Relaxed structures: Y0.5Bi0.5ScO3/Sr0.5Pb0.5Sn0.5Ti0.5O3 on K0.5Ag0.5NbO3(001)

Each layer is strained to the substrate's lattice, and an alloy is one ordered cell. In a superlattice, the layers' middles were held while the interfaces relaxed.

Bulk Sr0.5Pb0.5Sn0.5Ti0.5O3, strained in its (001) plane, started from a⁻a⁻c⁺ tilts (Sr0.5Pb0.5Sn0.5Ti0.5O3), relaxed in r2SCAN:
{"group": "P-1", "cell": {"a": 5.603, "b": 5.603, "c": 8.034, "alpha": 90.02, "beta": 90.03, "gamma": 90.0}, "sites": [["O", "2i", 0.0407, 0.0168, 0.2555], ["O", "2i", 0.2219, 0.2664, 0.5279], ["O", "2i", 0.2349, 0.2769, 0.9721], ["O", "2i", 0.2725, 0.784, 0.5139], ["O", "2i", 0.2835, 0.7718, 0.9859], ["O", "2i", 0.4577, 0.4907, 0.2446], ["Pb", "2i", 0.0017, 0.4888, 0.2501], ["Sn", "1a", 0, 0, 0], ["Sn", "1h", 0.5, 0.5, 0.5], ["Sr", "2i", 0.4963, 0.0111, 0.7501], ["Ti", "1b", 0, 0, 0.5], ["Ti", "1e", 0.5, 0.5, 0]]}

Bulk Sr0.5Pb0.5Sn0.5Ti0.5O3, strained in its (001) plane, started from a⁻a⁻c⁻ tilts (Sr0.5Pb0.5Sn0.5Ti0.5O3), relaxed in r2SCAN:
{"group": "P-1", "cell": {"a": 5.603, "b": 5.603, "c": 8.057, "alpha": 90.07, "beta": 90.34, "gamma": 90.0}, "sites": [["O", "2i", 0.0228, 0.9781, 0.7448], ["O", "2i", 0.2087, 0.28, 0.5019], ["O", "2i", 0.2192, 0.7075, 0.0169], ["O", "2i", 0.2729, 0.7852, 0.4808], ["O", "2i", 0.2883, 0.2235, 0.9972], ["O", "2i", 0.4818, 0.5249, 0.7554], ["Pb", "2i", 0.4916, 0.9931, 0.7511], ["Sn", "1a", 0, 0, 0], ["Sn", "1h", 0.5, 0.5, 0.5], ["Sr", "2i", 0.0009, 0.5004, 0.7485], ["Ti", "1b", 0, 0, 0.5], ["Ti", "1e", 0.5, 0.5, 0]]}

A superlattice of the two layers (6 Bi, 72 O, 6 Pb, 13 Sc, 6 Sn, 5 Sr, 5 Ti and 7 Y atoms), relaxed in r2SCAN:
120
Lattice="5.603 0 0 0 5.603 0 -0.0255 -0.133 48.1828" pbc="T T T"
O 3.81 0.999 0.199
O 4.606 3.814 0.159
O 2.518 2.893 2.023
O 0.245 5.476 2.044
Pb 0.016 2.877 2.099
Sr 2.788 5.56 2.128
O 4.281 1.378 3.879
Sn 2.782 2.764 4.047
O 4.127 4.294 3.965
O 1.487 1.194 4.148
Ti 0.007 5.589 4.05
O 1.272 4.12 4.27
O 5.422 0.058 6.016
Sr 2.81 5.568 6.034
O 2.957 2.672 6.102
Pb 5.561 2.749 6.072
O 1.63 4.327 7.921
O 1.243 1.567 8.034
Ti 2.792 2.753 8.057
O 4.341 3.939 8.08
Sn 5.594 5.555 8.057
O 3.954 1.179 8.193
O 2.65 2.844 10.027
Pb 0.027 2.788 10.062
O 0.111 5.415 10.113
Sr 2.788 5.537 10.083
O 4.386 1.457 11.93
O 1.555 1.097 12.1
Sn 2.788 2.729 12.085
O 4.02 4.361 12.07
Ti 5.589 5.53 12.085
O 1.189 4.001 12.24
O 5.464 0.043 14.057
O 2.925 2.614 14.143
Pb 5.548 2.67 14.108
Sr 2.788 5.523 14.087
O 1.604 4.267 15.959
O 1.24 1.508 16.089
Ti 2.773 2.709 16.105
O 4.309 3.904 16.139
Sn 5.578 5.507 16.12
O 3.95 1.146 16.257
Pb 0.009 2.753 18.082
O 2.6 2.802 18.095
Sr 2.769 5.502 18.147
O 0.11 5.335 18.174
O 4.382 1.422 19.845
Sn 2.773 2.691 20.14
O 3.872 4.404 20.213
Ti 5.563 5.503 20.18
O 1.59 0.981 20.29
O 1.142 3.951 20.329
Y 2.928 0.026 22.102
O 5.204 0.028 22.076
O 3.031 2.313 22.129
Pb 5.555 2.69 22.228
O 1.845 4.488 23.629
O 0.972 1.679 24.01
Sc 2.748 2.648 24.184
Sc 0.096 5.441 24.187
O 3.823 0.885 24.481
O 4.49 3.783 24.584
Bi 5.581 2.415 26.094
Y 2.923 5.187 26.127
O 0.706 0.006 26.167
O 2.156 3.001 26.157
O 4.418 3.846 27.574
O 3.822 0.94 27.65
Sc 2.814 2.687 28.167
Sc 5.571 5.465 28.172
O 1.112 1.541 28.687
O 1.698 4.384 28.686
Bi 0.089 2.892 30.15
Y 2.697 0.16 30.162
O 3.424 2.374 30.16
O 4.867 5.309 30.163
O 1.094 1.549 31.633
O 1.735 4.413 31.688
Sc 2.776 2.668 32.166
Sc 5.578 5.47 32.166
O 3.817 0.924 32.645
O 4.458 3.788 32.7
O 0.679 0.035 34.168
Bi 5.496 2.447 34.168
O 2.131 2.965 34.168
Y 2.848 5.18 34.168
O 4.458 3.788 35.637
O 3.817 0.924 35.692
Sc 2.776 2.668 36.17
Sc 5.578 5.47 36.17
O 1.735 4.413 36.649
O 1.094 1.549 36.704
Y 2.704 0.157 38.172
O 3.421 2.372 38.172
Bi 0.056 2.89 38.172
O 4.873 5.302 38.172
O 1.1 1.544 39.631
O 1.732 4.409 39.684
Sc 2.772 2.67 40.167
Sc -0.019 5.471 40.162
O 3.83 0.933 40.654
O 4.45 3.799 40.711
O 0.699 0.03 42.153
Bi 5.477 2.448 42.165
O 2.129 2.966 42.16
Y 2.869 5.178 42.174
O 4.473 3.785 43.644
O 3.853 0.931 43.683
Sc 2.752 2.664 44.148
Sc 0.023 5.472 44.124
O 1.764 4.42 44.627
O 1.137 1.508 44.72
O 3.377 2.395 46.136
O 4.917 5.295 46.137
Y 2.697 0.181 46.156
Bi -0.018 2.905 46.196
O 1.093 1.492 47.709
O 1.649 4.393 47.712
Sn 5.518 -0.122 48.147
Sc 2.817 2.681 48.163
